Relaxed structures: I4/mcm Mo2B(101) on Fm-3m MgSe(100)

6 cells of Mo2B(101) on 8 of MgSe(100), with [010] along [001]; the film is strained by −0.4% and −1.5% in the plane and +0.8% along its normal. The learned potential PET-MAD placed the film on the substrate, for up to three pairs of terminations. DFT then relaxed up to 6 Å on each side of the interface, with the rest of the substrate held and the rest of the film rigid, and the same atoms of each slab alone.

The interface (42 B, 56 Mg, 84 Mo and 56 Se atoms), relaxed in r2SCAN+rVV10:
238
Lattice="3.8544 3.8544 0 -15.4178 15.4178 0 0 0 43.2" pbc="T T F"
Se -1.921 5.774 6.673
Se 1.934 5.774 6.673
Se -5.775 9.629 6.673
Se -1.921 9.629 6.673
Se -9.63 13.483 6.673
Se -5.775 13.483 6.673
Se -13.484 17.338 6.673
Se -9.63 17.338 6.673
Mg -3.849 3.851 6.886
Mg 0.005 3.851 6.886
Mg -7.704 7.705 6.886
Mg -3.849 7.705 6.886
Mg -11.558 11.559 6.886
Mg -7.704 11.559 6.886
Mg -15.412 15.414 6.886
Mg -11.558 15.414 6.886
Mg -1.926 1.928 9.41
Mg 1.928 1.928 9.41
Mg -5.781 5.783 9.41
Mg -1.926 5.783 9.41
Mg -9.635 9.637 9.41
Mg -5.781 9.637 9.41
Mg -13.489 13.492 9.41
Mg -9.635 13.492 9.41
Se -0.002 3.852 9.516
Se 3.853 3.852 9.516
Se -3.856 7.706 9.516
Se -0.002 7.706 9.516
Se -7.71 11.561 9.516
Se -3.856 11.561 9.516
Se -11.565 15.415 9.516
Se -7.71 15.415 9.516
Mg 0 0 12.204
Se -1.927 1.927 12.204
Se 1.927 1.927 12.204
Mg -3.854 3.854 12.204
Mg 0 3.854 12.204
Se -5.782 5.782 12.204
Se -1.927 5.782 12.204
Mg -7.709 7.709 12.204
Mg -3.854 7.709 12.204
Se -9.636 9.636 12.204
Se -5.782 9.636 12.204
Mg -11.563 11.563 12.204
Mg -7.709 11.563 12.204
Se -13.491 13.491 12.204
Se -9.636 13.491 12.204
Mg -11.563 15.418 12.204
Se 0 0 14.93
Mg -1.927 1.927 14.93
Mg 1.927 1.927 14.93
Se -3.854 3.854 14.93
Se 0 3.854 14.93
Mg -5.782 5.782 14.93
Mg -1.927 5.782 14.93
Se -7.709 7.709 14.93
Se -3.854 7.709 14.93
Mg -9.636 9.636 14.93
Mg -5.782 9.636 14.93
Se -11.563 11.563 14.93
Se -7.709 11.563 14.93
Mg -13.491 13.491 14.93
Mg -9.636 13.491 14.93
Se -11.563 15.418 14.93
Mg 0 0 17.655
Se -1.927 1.927 17.655
Se 1.927 1.927 17.655
Mg -3.854 3.854 17.655
Mg 0 3.854 17.655
Se -5.782 5.782 17.655
Se -1.927 5.782 17.655
Mg -7.709 7.709 17.655
Mg -3.854 7.709 17.655
Se -9.636 9.636 17.655
Se -5.782 9.636 17.655
Mg -11.563 11.563 17.655
Mg -7.709 11.563 17.655
Se -13.491 13.491 17.655
Se -9.636 13.491 17.655
Mg -11.563 15.418 17.655
Se -7.615 11.63 20.248
Mg -2.02 5.68 20.327
Se -7.649 7.707 20.32
Mg -1.976 9.629 20.32
Mg -9.521 9.664 20.273
Mg -9.508 13.444 20.338
Se -0.113 7.628 20.374
Se -3.924 7.738 20.352
Mg -5.814 9.739 20.373
Se -11.559 11.624 20.361
Mg -9.662 17.325 20.437
Mg 1.852 1.855 20.515
Se -0.059 3.728 20.501
Mg 1.784 5.726 20.514
Se -11.596 15.403 20.522
Se 3.761 3.801 20.602
Se -9.255 9.835 22.821
Se -2.211 5.683 22.926
Mg -3.949 7.604 22.966
Mg -7.717 7.781 23.01
Mg -11.218 11.516 22.997
Se -2.08 9.781 23.071
Se -9.352 13.358 23.063
Mg -0.541 7.7 23.151
Mg -11.197 15.164 23.234
Mg -0.369 3.783 23.33
Se -5.74 9.805 23.346
Se -9.456 17.157 23.322
Se 1.47 5.849 23.437
Mg -11.491 18.996 23.355
Se -13.587 17.201 23.5
Mg -7.188 12.151 23.885
Mo -7.867 9.651 25.184
Mo 1.846 3.996 25.316
Mo -2.628 4.593 25.338
Mo -3.461 9.127 25.259
Mo -12.996 15.03 25.346
Mo -8.514 14.358 25.419
Mo 0.49 1.73 25.833
B -0.513 3.902 25.758
Mo -0.109 6.182 25.802
Mo -4.712 6.801 25.812
B -1.166 8.361 25.76
Mo -9.865 11.988 25.803
B -6.28 13.56 25.778
B -10.852 14.265 25.779
Mo -10.467 16.537 25.815
B -11.467 18.726 25.774
B -5.677 8.975 25.927
Mo -5.287 11.263 25.851
Mo -2.43 6.99 27.031
Mo -7.547 12.142 27.032
Mo -1.76 2.526 27.096
Mo -6.91 7.611 27.123
Mo -12.043 12.81 27.063
Mo -12.667 17.315 27.119
B 3.08 4.207 27.225
B -1.407 4.832 27.22
B -2.1 9.27 27.19
B -6.587 9.917 27.233
B -11.71 15.129 27.232
B -7.186 14.446 27.251
Mo 0.726 4.026 27.679
Mo -3.808 4.654 27.671
Mo -8.908 9.791 27.667
Mo -9.579 14.32 27.701
Mo -14.057 14.972 27.695
Mo -4.426 9.134 27.763
Mo 0.335 1.695 28.888
Mo -0.313 6.179 28.872
Mo -4.818 6.807 28.873
Mo -5.457 11.325 28.874
Mo -9.943 11.972 28.866
Mo -10.586 16.48 28.888
B -2.651 6.012 29.23
B -7.796 11.167 29.231
B 1.844 5.383 29.263
B -3.299 10.527 29.288
B -8.425 15.665 29.255
B -12.926 16.309 29.274
Mo -1.714 3.821 29.445
Mo -2.362 8.294 29.431
Mo -7.506 13.449 29.436
Mo -12.005 14.103 29.45
Mo 2.78 3.191 29.457
Mo -6.87 8.965 29.464
Mo 0.58 4.085 30.703
Mo -3.917 4.728 30.703
Mo -4.559 9.224 30.703
Mo -9.056 9.867 30.703
Mo -9.699 14.364 30.703
Mo -14.195 15.006 30.703
B 1.45 1.913 30.997
B 0.808 6.41 30.997
B -3.689 7.053 30.997
B -4.331 11.55 30.997
B -8.828 12.192 30.997
B -9.471 16.689 30.997
Mo -0.87 1.684 31.286
Mo -1.513 6.181 31.286
Mo -6.01 6.823 31.286
Mo -6.652 11.32 31.286
Mo -11.149 11.962 31.286
Mo -11.791 16.459 31.286
Mo 2.713 3.239 32.522
Mo -1.783 3.881 32.522
Mo -2.426 8.378 32.522
Mo -6.923 9.021 32.522
Mo -7.565 13.518 32.522
Mo -12.062 14.16 32.522
B 0.424 2.953 32.726
B -0.218 7.45 32.726
B -4.715 8.092 32.726
B -5.357 12.589 32.726
B -9.854 13.231 32.726
B -10.496 17.728 32.726
Mo 0.589 5.291 33.107
Mo -3.908 5.934 33.107
Mo -4.55 10.431 33.107
Mo -9.047 11.073 33.107
Mo -9.69 15.57 33.107
Mo -14.186 16.212 33.107
Mo -0.961 1.852 34.289
Mo -1.603 6.349 34.289
Mo -6.1 6.992 34.289
Mo -6.743 11.489 34.289
Mo -11.239 12.131 34.289
Mo -11.882 16.628 34.289
B -0.812 4.225 34.724
B -1.455 8.722 34.724
B -5.952 9.364 34.724
B -6.594 13.861 34.724
B -11.091 14.503 34.724
B -11.733 19 34.724
Mo 1.392 3.196 34.918
Mo -3.105 3.838 34.918
Mo -3.748 8.335 34.918
Mo -8.245 8.978 34.918
Mo -8.887 13.475 34.918
Mo -13.384 14.117 34.918
Mo 0.561 5.408 36.124
Mo -3.936 6.05 36.124
Mo -4.579 10.547 36.124
Mo -9.076 11.19 36.124
Mo -9.718 15.687 36.124
Mo -14.215 16.329 36.124
B 2.807 4.436 36.251
B -1.689 5.078 36.251
B -2.332 9.575 36.251
B -6.829 10.217 36.251
B -7.471 14.714 36.251
B -11.968 15.357 36.251
Mo -0.973 2.886 36.559
Mo -1.615 7.383 36.559
Mo -6.112 8.025 36.559
Mo -6.755 12.522 36.559
Mo -11.251 13.164 36.559
Mo -11.894 17.661 36.559

The strained slab of I4/mcm Mo2B(101) alone (42 B and 84 Mo atoms), relaxed in r2SCAN+rVV10:
126
Lattice="3.8544 3.8544 0 -15.4178 15.4178 0 0 0 25.6" pbc="T T F"
Mo 1.731 4.011 7.223
Mo -2.766 4.653 7.223
Mo -3.408 9.15 7.223
Mo -7.905 9.793 7.223
Mo -8.547 14.289 7.223
Mo -13.044 14.931 7.223
B -0.589 3.909 7.514
B -1.231 8.406 7.514
B -5.728 9.048 7.514
B -6.37 13.545 7.514
B -10.867 14.187 7.514
B -11.51 18.684 7.514
Mo 0.36 1.659 7.707
Mo -0.282 6.156 7.707
Mo -4.779 6.798 7.707
Mo -5.422 11.295 7.707
Mo -9.919 11.937 7.707
Mo -10.561 16.434 7.707
Mo -1.824 2.509 8.853
Mo -2.467 7.006 8.854
Mo -6.964 7.649 8.853
Mo -7.606 12.146 8.853
Mo -12.103 12.788 8.854
Mo -12.745 17.285 8.853
B 3.021 4.154 9.095
B -1.476 4.796 9.095
B -2.118 9.293 9.095
B -6.615 9.935 9.095
B -7.258 14.432 9.095
B -11.754 15.075 9.095
Mo 0.655 4.001 9.491
Mo -3.842 4.643 9.491
Mo -4.484 9.14 9.491
Mo -8.981 9.782 9.491
Mo -9.623 14.279 9.491
Mo -14.12 14.922 9.491
Mo 0.293 1.674 10.686
Mo -0.35 6.171 10.686
Mo -4.846 6.813 10.686
Mo -5.489 11.31 10.686
Mo -9.986 11.952 10.686
Mo -10.628 16.449 10.686
B 1.813 5.346 11.038
B -2.684 5.988 11.038
B -3.326 10.485 11.038
B -7.823 11.127 11.038
B -8.465 15.624 11.038
B -12.962 16.267 11.038
Mo 2.723 3.145 11.259
Mo -1.774 3.787 11.259
Mo -2.417 8.284 11.259
Mo -6.913 8.926 11.259
Mo -7.556 13.423 11.259
Mo -12.053 14.066 11.259
Mo 0.529 4.067 12.51
Mo -3.967 4.709 12.51
Mo -4.61 9.206 12.51
Mo -9.107 9.848 12.51
Mo -9.749 14.345 12.51
Mo -14.246 14.988 12.51
B 1.4 1.895 12.804
B 0.757 6.392 12.804
B -3.74 7.034 12.804
B -4.382 11.531 12.804
B -8.879 12.173 12.804
B -9.521 16.67 12.804
Mo -0.921 1.665 13.093
Mo -1.563 6.162 13.093
Mo -6.06 6.805 13.093
Mo -6.703 11.302 13.093
Mo -11.199 11.944 13.093
Mo -11.842 16.441 13.093
Mo 2.663 3.221 14.329
Mo -1.834 3.863 14.329
Mo -2.476 8.36 14.329
Mo -6.973 9.002 14.329
Mo -7.616 13.499 14.329
Mo -12.113 14.141 14.329
B 0.374 2.934 14.533
B -0.269 7.431 14.533
B -4.765 8.074 14.533
B -5.408 12.57 14.533
B -9.905 13.213 14.533
B -10.547 17.71 14.533
Mo 0.538 5.273 14.914
Mo -3.958 5.915 14.914
Mo -4.601 10.412 14.914
Mo -9.098 11.055 14.914
Mo -9.74 15.551 14.914
Mo -14.237 16.194 14.914
Mo -1.012 1.834 16.096
Mo -1.654 6.331 16.096
Mo -6.151 6.973 16.096
Mo -6.793 11.47 16.096
Mo -11.29 12.112 16.096
Mo -11.932 16.609 16.096
B -0.863 4.206 16.531
B -1.505 8.703 16.531
B -6.002 9.345 16.531
B -6.644 13.842 16.531
B -11.141 14.485 16.531
B -11.784 18.982 16.531
Mo 1.341 3.178 16.725
Mo -3.156 3.82 16.725
Mo -3.798 8.317 16.725
Mo -8.295 8.959 16.725
Mo -8.938 13.456 16.725
Mo -13.434 14.098 16.725
Mo 0.51 5.389 17.931
Mo -3.987 6.032 17.931
Mo -4.629 10.529 17.931
Mo -9.126 11.171 17.931
Mo -9.769 15.668 17.931
Mo -14.265 16.31 17.931
B 2.757 4.417 18.058
B -1.74 5.059 18.058
B -2.382 9.556 18.058
B -6.879 10.199 18.058
B -7.522 14.695 18.058
B -12.018 15.338 18.058
Mo -1.024 2.867 18.366
Mo -1.666 7.364 18.366
Mo -6.163 8.007 18.366
Mo -6.805 12.503 18.366
Mo -11.302 13.146 18.366
Mo -11.944 17.643 18.366
